Relaxed surfaces of La2Cu2Pb (Cmmm)

Miller indices refer to the conventional cell with roughly a = 4.5 Å, b = 14.7 Å, c = 3.8 Å. A slab's termination, or an adsorbate's site, needn't be the most stable one. Unless it was free, the lattice is the bulk crystal's, which may come from another functional.

A (041) slab (12 Cu, 12 La and 6 Pb atoms), relaxed in r2SCAN:
30
Lattice="4.516 0 0 2.258 10.5008 0 0 0 29.6366" pbc="T T F"
Cu 4.516 5.587 8.039
La 4.516 8.661 8.228
La 2.258 3.346 8.338
Pb 4.516 0.644 8.436
Cu 2.258 6.364 8.669
Cu 4.516 2.908 10.351
La 4.516 5.839 10.822
Pb 2.258 8.654 10.77
La 2.258 0.832 11.112
Cu 2.258 3.78 11.256
Cu 4.516 0.063 13.181
Pb 2.258 5.757 13.446
La 4.516 3.066 13.487
La 4.516 8.43 13.462
Cu 2.258 0.868 14.104
Cu 2.258 7.802 15.532
La 4.516 0.24 16.174
Pb 2.258 2.913 16.19
La 4.516 5.604 16.15
Cu 4.516 8.607 16.456
Cu 2.258 4.89 18.38
La 2.258 7.838 18.525
La 4.516 2.831 18.814
Pb 2.258 0.016 18.867
Cu 4.516 5.762 19.285
Cu 2.258 2.306 20.968
Pb 4.516 8.026 21.201
La 2.258 5.324 21.298
La 4.516 0.009 21.409
Cu 4.516 3.083 21.597

A (111) slab (12 Cu, 12 La and 6 Pb atoms), relaxed in r2SCAN:
30
Lattice="5.9143 0 0 -1.7241 7.3522 0 0 0 31.1164" pbc="T T F"
Cu 4.892 4.062 8.164
La 1.911 5.057 8.17
Pb -1.036 6.913 8.152
La 3.663 1.301 8.763
Cu 0.65 2.365 8.935
Cu 2.327 3.253 10.582
La -0.682 4.303 10.98
Pb 2.215 6.199 11.288
La 1.017 0.664 11.601
Cu 3.961 1.747 11.848
Cu -0.271 2.645 13.56
La 2.667 3.74 13.719
Pb -0.35 5.6 14.232
La 4.384 0.115 14.471
Cu 1.456 1.187 14.733
Cu 3.215 2.117 16.383
La 0.287 3.189 16.645
Pb 3.297 5.056 16.885
La 0.28 6.917 17.398
Cu 4.942 0.659 17.557
Cu 0.71 1.557 19.268
La 3.654 2.64 19.515
Pb 0.732 4.458 19.828
La 3.629 6.353 20.136
Cu 2.344 0.051 20.534
Cu 4.022 0.939 22.182
La 1.008 2.004 22.353
La 1.036 5.6 22.946
Pb 3.983 3.743 22.964
Cu 3.969 6.594 22.952

A (010) slab (8 Cu, 8 La and 4 Pb atoms), relaxed in r2SCAN:
20
Lattice="3.819 0 0 0 9.032 0 0 0 30.0524" pbc="T T F"
Pb 1.909 6.774 7.919
La 0 4.534 9.656
La 0 9.014 9.656
Cu 1.909 2.258 10.778
Cu 1.909 6.774 10.799
Cu 1.909 4.538 11.998
Cu 1.909 9.01 11.998
La 0 2.258 13.09
La 0 6.774 13.152
Pb 1.909 0.028 15.026
Pb 1.909 4.488 15.026
La 0 6.774 16.9
La 0 2.258 16.962
Cu 1.909 4.538 18.054
Cu 1.909 9.01 18.054
Cu 1.909 2.258 19.274
Cu 1.909 6.774 19.253
La 0 4.534 20.396
La 0 9.014 20.396
Pb 1.909 6.774 22.134

A (061) slab (24 Cu, 24 La and 12 Pb atoms), relaxed in r2SCAN:
60
Lattice="9.032 0 0 2.258 13.5347 0 0 0 27.8398" pbc="T T F"
Pb 4.509 11.979 7.989
La 9.058 0.958 8.548
La 4.482 0.955 8.554
Cu 2.251 3.146 8.608
Cu 6.775 3.15 8.561
Cu 4.516 3.812 9.329
La 2.256 6.053 9.346
La 6.766 6.059 9.342
Cu 9.026 3.802 9.361
Pb 4.509 8.513 9.858
Pb 9.028 8.407 9.977
La 2.217 11.096 10.245
La 6.809 11.096 10.237
Cu 4.514 13.464 10.379
Cu 9.032 13.452 10.374
La 6.749 2.747 11.326
Cu 4.506 0.489 11.435
Cu 9.043 0.532 11.414
La 2.288 2.782 11.396
Pb 4.518 5.563 11.835
Pb 9.022 5.51 11.869
Cu 4.516 10.286 12.228
Cu 9.031 10.259 12.243
La 2.267 8.093 12.598
La 6.758 8.111 12.591
Cu 2.263 10.963 13.292
Cu 6.774 10.996 13.273
La 4.5 13.093 13.363
La 9.059 13.08 13.362
Pb 9.011 2.306 13.871
Pb 4.537 2.134 13.969
La 2.274 4.882 14.477
La 6.747 4.895 14.478
Cu 4.511 7.012 14.547
Cu 9.032 6.98 14.567
La 4.507 9.882 15.242
La 9.048 9.865 15.249
Cu 2.258 7.69 15.612
Cu 6.775 7.717 15.597
Pb 2.256 12.413 16.005
Pb 6.784 12.466 15.97
La 2.228 1.659 16.444
Cu 4.505 3.908 16.426
Cu 9.042 3.952 16.405
La 6.799 1.693 16.514
Cu 2.26 4.512 17.461
Cu 6.773 4.523 17.466
La 4.557 6.879 17.595
La 8.997 6.88 17.603
Pb 6.778 9.569 17.863
Pb 2.265 9.463 17.981
Cu 4.522 0.639 18.479
Cu 9.032 0.629 18.511
La 4.518 11.922 18.494
La 9.04 11.917 18.498
Cu 2.265 1.295 19.232
Cu 6.773 1.29 19.279
La 4.49 3.483 19.292
La 9.066 3.486 19.285
Pb 2.265 5.996 19.851
